Relaxed crystal structures

Mg2RhH6 (Fm-3m), relaxed in r2SCAN+rVV10:
{"group": "Fm-3m", "cell": {"a": 6.555}, "sites": [["Mg", "8c", 0.25, 0.25, 0.25], ["Rh", "4a", 0, 0, 0], ["H", "24e", 0.2586, 0, 0]]}

Ca2RhH6 (Fm-3m), relaxed in r2SCAN+rVV10:
{"group": "Fm-3m", "cell": {"a": 7.151}, "sites": [["Ca", "8c", 0.25, 0.25, 0.25], ["Rh", "4a", 0, 0, 0], ["H", "24e", 0.238, 0, 0]]}

RhH2 (Fm-3m), relaxed in r2SCAN+rVV10:
{"group": "Fm-3m", "cell": {"a": 4.317}, "sites": [["Rh", "4a", 0, 0, 0], ["H", "8c", 0.25, 0.25, 0.25]]}

Nb3RhH (P42/mmc), relaxed in r2SCAN+rVV10:
{"group": "P4_2/mmc", "cell": {"a": 5.201, "c": 5.234}, "sites": [["Nb", "4l", 0.2579, 0, 0.5], ["Nb", "2f", 0.5, 0.5, 0.25], ["Rh", "2d", 0, 0.5, 0.5], ["H", "2e", 0, 0, 0.25]]}

V3RhH (P42/mmc), relaxed in r2SCAN+rVV10:
{"group": "P4_2/mmc", "cell": {"a": 4.801, "c": 4.828}, "sites": [["V", "4l", 0.2638, 0, 0.5], ["V", "2f", 0.5, 0.5, 0.25], ["Rh", "2d", 0, 0.5, 0.5], ["H", "2e", 0, 0, 0.25]]}

V3RhH (P42/mmc), relaxed in LDA:
{"group": "P4_2/mmc", "cell": {"a": 4.743, "c": 4.765}, "sites": [["V", "4l", 0.2641, 0, 0.5], ["V", "2f", 0.5, 0.5, 0.25], ["Rh", "2d", 0, 0.5, 0.5], ["H", "2e", 0, 0, 0.25]]}

V3RhH (Ama2), relaxed in r2SCAN+rVV10:
{"group": "Ama2", "cell": {"a": 4.79, "b": 6.806, "c": 6.818}, "sites": [["V", "4a", 0, 0, 0.254], ["V", "4b", 0.25, 0.8735, 0.8543], ["V", "4b", 0.25, 0.616, 0.1145], ["Rh", "4b", 0.25, 0.2474, -0.0083], ["H", "4b", 0.25, 0.8773, 0.1121]]}

Ta3RhH (P42/mmc), relaxed in r2SCAN+rVV10:
{"group": "P4_2/mmc", "cell": {"a": 5.173, "c": 5.242}, "sites": [["Ta", "4l", 0.2563, 0, 0.5], ["Ta", "2f", 0.5, 0.5, 0.25], ["Rh", "2d", 0, 0.5, 0.5], ["H", "2e", 0, 0, 0.25]]}

Ta3RhH (Ama2), relaxed in r2SCAN+rVV10:
{"group": "Ama2", "cell": {"a": 5.18, "b": 7.372, "c": 7.338}, "sites": [["Ta", "4a", 0, 0, 0.253], ["Ta", "4b", 0.25, 0.8703, 0.8552], ["Ta", "4b", 0.25, 0.6174, 0.109], ["Rh", "4b", 0.25, 0.2457, -0.0106], ["H", "4b", 0.25, 0.8759, 0.1129]]}

Ti3RhH (P42/mmc), relaxed in r2SCAN+rVV10:
{"group": "P4_2/mmc", "cell": {"a": 5.053, "c": 5.073}, "sites": [["Ti", "4l", 0.259, 0, 0.5], ["Ti", "2f", 0.5, 0.5, 0.25], ["Rh", "2d", 0, 0.5, 0.5], ["H", "2e", 0, 0, 0.25]]}

Ti3Rh (Pm-3n), relaxed in r2SCAN+rVV10:
{"group": "Pm-3n", "cell": {"a": 4.998}, "sites": [["Ti", "6c", 0.25, 0, 0.5], ["Rh", "2a", 0, 0, 0]]}

Ta10Rh5H4 (P42/mnm), relaxed in r2SCAN+rVV10:
{"group": "P4_2/mnm", "cell": {"a": 9.985, "c": 5.133}, "sites": [["Rh", "2a", 0, 0, 0], ["Ta", "4f", 0.3934, 0.3934, 0], ["Ta", "8i", 0.4572, 0.1218, 0], ["Rh", "8i", 0.7401, 0.0676, 0], ["Ta", "8j", 0.1837, 0.1837, 0.2458], ["H", "8i", 0.5474, 0.2877, 0]]}

V3RhH (Pm-3m), relaxed in r2SCAN+rVV10:
{"group": "Pm-3m", "cell": {"a": 3.808}, "sites": [["Rh", "1a", 0, 0, 0], ["V", "3c", 0, 0.5, 0.5], ["H", "1b", 0.5, 0.5, 0.5]]}

V3Rh (R-3m), relaxed in r2SCAN+rVV10:
{"group": "R-3m", "cell": {"a": 5.582, "c": 6.025}, "sites": [["V", "9d", 0.5, 0, 0.5], ["Rh", "3b", 0, 0, 0.5]]}

V3RhH (Amm2), relaxed in r2SCAN+rVV10:
{"group": "Amm2", "cell": {"a": 2.971, "b": 6.156, "c": 6.146}, "sites": [["Rh", "2a", 0, 0, 0], ["V", "2a", 0, 0, 0.5087], ["V", "4e", 0.5, 0.2603, 0.2488], ["H", "2b", 0.5, 0, 0.365]]}
